Relaxed structures from a DFT study of the aqueous cleavage of the Si-Si bond of Si(SiH3)(CH3)(OH)-SiH3 (a cluster model of silicon with carbon) by HF2⁻; 3 further explicit waters

They can include metastable forms and fragments. Learned potentials proposed many of the starting structures.

The reactants' complex (1 C, 2 F, 17 H, 4 O and 3 Si atoms, charge -1, singlet), relaxed in B3LYP-D4 in a continuum of water:
27
pbc="F F F"
C -1.21 0.772 -2.676
Si 0.199 0.333 -1.534
O -0.09 1.13 -0.094
Si 2.265 1.029 -2.429
Si 0.279 -1.998 -1.189
F 1.25 -1.307 2.72
F 1.516 0.841 1.94
O -0.569 1.974 3.37
O -1.388 -1.917 2.473
O -2.271 0.57 1.567
H -2.172 0.447 -2.247
H -1.251 1.861 -2.843
H -1.081 0.276 -3.651
H 0.565 1.031 0.649
H 2.264 2.487 -2.736
H 3.377 0.766 -1.474
H 2.567 0.296 -3.69
H 1.396 -2.38 -0.283
H 0.488 -2.702 -2.486
H -0.987 -2.509 -0.592
H 1.39 -0.314 2.355
H -1.276 1.547 2.839
H 0.248 1.651 2.937
H -1.473 -2.575 1.766
H -0.421 -1.755 2.552
H -2.021 -0.332 1.874
H -1.595 0.777 0.884

The products' complex (1 C, 2 F, 17 H, 4 O and 3 Si atoms, charge -1, singlet), relaxed in B3LYP-D4 in a continuum of water:
27
pbc="F F F"
C -1.586 -1.5 -2.567
Si -1.408 -0.784 -0.874
O 0.048 -1.192 -0.264
Si -1.875 1.52 -0.722
Si 2.241 0.939 -1.539
F -2.552 -1.496 0.083
F 0.651 -0.504 2.103
O 3.186 -1.255 2.08
O -1.77 -1.153 3.005
O 0.893 2.081 2.562
H -0.848 -1.046 -3.247
H -1.417 -2.59 -2.545
H -2.593 -1.306 -2.969
H 1.451 1.62 -0.489
H -1.122 2.276 -1.756
H -3.328 1.761 -0.937
H -1.507 2.056 0.615
H 3.21 1.908 -2.114
H 1.346 0.46 -2.619
H 2.992 -0.198 -0.954
H 0.274 2.518 1.959
H 0.307 -0.892 0.662
H 3.475 -1.079 1.172
H -0.855 -0.915 2.714
H -2.231 -1.367 2.179
H 0.785 1.115 2.368
H 2.235 -0.978 2.094

An intermediate (1 C, 2 F, 17 H, 4 O and 3 Si atoms, charge -1, singlet), relaxed in B3LYP-D4 in a continuum of water:
27
pbc="F F F"
C 0.462 -0.986 1.581
Si 1.414 -0.215 0.144
O -0.217 0.402 -0.672
Si 2.223 1.984 0.385
Si 1.868 -1.49 -1.782
F -0.001 1.538 -2.735
F 3.032 -0.776 0.734
O -1.887 1.87 0.989
O -3.479 -0.366 1.175
O -2.134 -1.495 -0.933
H -0.097 -1.871 1.234
H -0.276 -0.277 1.989
H 1.134 -1.301 2.392
H -0.756 0.977 -0.077
H 3.288 2.279 -0.619
H 2.857 2.193 1.722
H 1.197 3.057 0.231
H 0.759 -1.609 -2.772
H 3.041 -0.943 -2.527
H 2.243 -2.885 -1.401
H -0.103 1.022 -1.792
H -1.465 2.025 1.848
H -2.513 1.118 1.142
H -3.065 -0.843 0.411
H -4.4 -0.218 0.912
H -1.383 -0.844 -0.893
H -1.74 -2.346 -0.689

An intermediate (1 C, 2 F, 17 H, 4 O and 3 Si atoms, charge -1, singlet), relaxed in B3LYP-D4 in a continuum of water:
27
pbc="F F F"
C 0.308 0.244 -3.045
Si 0.76 1.254 -1.566
O -0.603 1.621 -0.719
Si 2.407 0.316 -0.172
Si 0.002 2.162 2.397
F 1.388 2.667 -2.123
F -1.654 -2.362 -1.43
O -2.387 -0.41 -0.266
O -0.105 -3.125 0.733
O -1.512 -1.203 2.162
H -0.455 0.762 -3.65
H 1.192 0.059 -3.675
H -0.102 -0.727 -2.724
H -1.799 0.352 -0.501
H 3.471 -0.318 -1
H 3.047 1.338 0.695
H 1.811 -0.737 0.691
H 1.308 2.736 2.93
H -0.948 2.917 3.32
H 0.037 0.859 3.203
H -1.985 -1.486 -0.952
H -2.142 -0.628 0.676
H -0.444 1.877 0.275
H 0.808 -2.832 0.59
H -0.565 -2.932 -0.111
H -0.926 -1.892 1.766
H -0.911 -0.512 2.496
